Relaxed crystal structures

HoTiTaO6 (P21/c), relaxed in r2SCANh:
{"group": "P2_1/c", "cell": {"a": 5.16, "b": 14.564, "c": 5.531, "beta": 90.34}, "sites": [["Ho", "4e", 0.246, 0.0002, 0.2326], ["Ti", "4e", 0.1832, 0.6643, 0.1882], ["Ta", "4e", 0.3219, 0.1685, 0.678], ["O", "4e", 0.034, 0.0919, 0.5593], ["O", "4e", 0.0823, 0.5867, 0.4115], ["O", "4e", 0.1482, 0.2393, 0.366], ["O", "4e", 0.3559, 0.7417, 0.8633], ["O", "4e", 0.4174, 0.0846, 0.9101], ["O", "4e", 0.4655, 0.5925, 0.0667]]}

Ca2AlTaO6 (P21/c), relaxed in r2SCANh:
{"group": "P2_1/c", "cell": {"a": 5.352, "b": 5.411, "c": 9.281, "beta": 125.08}, "sites": [["Ca", "4e", 0.2417, 0.0352, 0.749], ["Al", "2a", 0, 0, 0], ["Ta", "2d", 0.5, 0, 0.5], ["O", "4e", 0.1714, 0.2176, 0.4632], ["O", "4e", 0.2451, 0.7094, 0.4626], ["O", "4e", 0.3164, 0.016, 0.2452]]}

SrGaTaO5 (C2/c), relaxed in r2SCANh:
{"group": "C2/c", "cell": {"a": 6.905, "b": 9.221, "c": 7.468, "beta": 114.05}, "sites": [["Sr", "4e", 0, 0.3301, 0.25], ["Ga", "4e", 0, 0.6864, 0.25], ["Ta", "4a", 0, 0, 0], ["O", "4e", 0, 0.0619, 0.25], ["O", "8f", 0.0957, 0.2007, 0.6], ["O", "8f", 0.2006, 0.4401, 0.9121]]}

ScTaO4 (P2/c), relaxed in r2SCANh:
{"group": "P2/c", "cell": {"a": 4.798, "b": 5.675, "c": 5.102, "beta": 91.44}, "sites": [["Sc", "2e", 0, 0.1768, 0.25], ["Ta", "2f", 0.5, 0.6777, 0.25], ["O", "4g", 0.2357, 0.1158, 0.5946], ["O", "4g", 0.2827, 0.3934, 0.0644]]}

RbBa2Ta3O10 (P4/mmm), relaxed in r2SCANh:
{"group": "P4/mmm", "cell": {"a": 3.944, "c": 15.727}, "sites": [["Rb", "1a", 0, 0, 0], ["Ba", "2g", 0, 0, 0.3548], ["Ta", "1d", 0.5, 0.5, 0.5], ["Ta", "2h", 0.5, 0.5, 0.2066], ["O", "2e", 0, 0.5, 0.5], ["O", "2h", 0.5, 0.5, 0.0949], ["O", "2h", 0.5, 0.5, 0.3749], ["O", "4i", 0, 0.5, 0.2322]]}

CsBa2Ta3O10 (P4/mmm), relaxed in r2SCANh:
{"group": "P4/mmm", "cell": {"a": 3.955, "c": 15.88}, "sites": [["Cs", "1a", 0, 0, 0], ["Ba", "2g", 0, 0, 0.3567], ["Ta", "1d", 0.5, 0.5, 0.5], ["Ta", "2h", 0.5, 0.5, 0.2111], ["O", "2e", 0, 0.5, 0.5], ["O", "2h", 0.5, 0.5, 0.1005], ["O", "2h", 0.5, 0.5, 0.3762], ["O", "4i", 0, 0.5, 0.236]]}
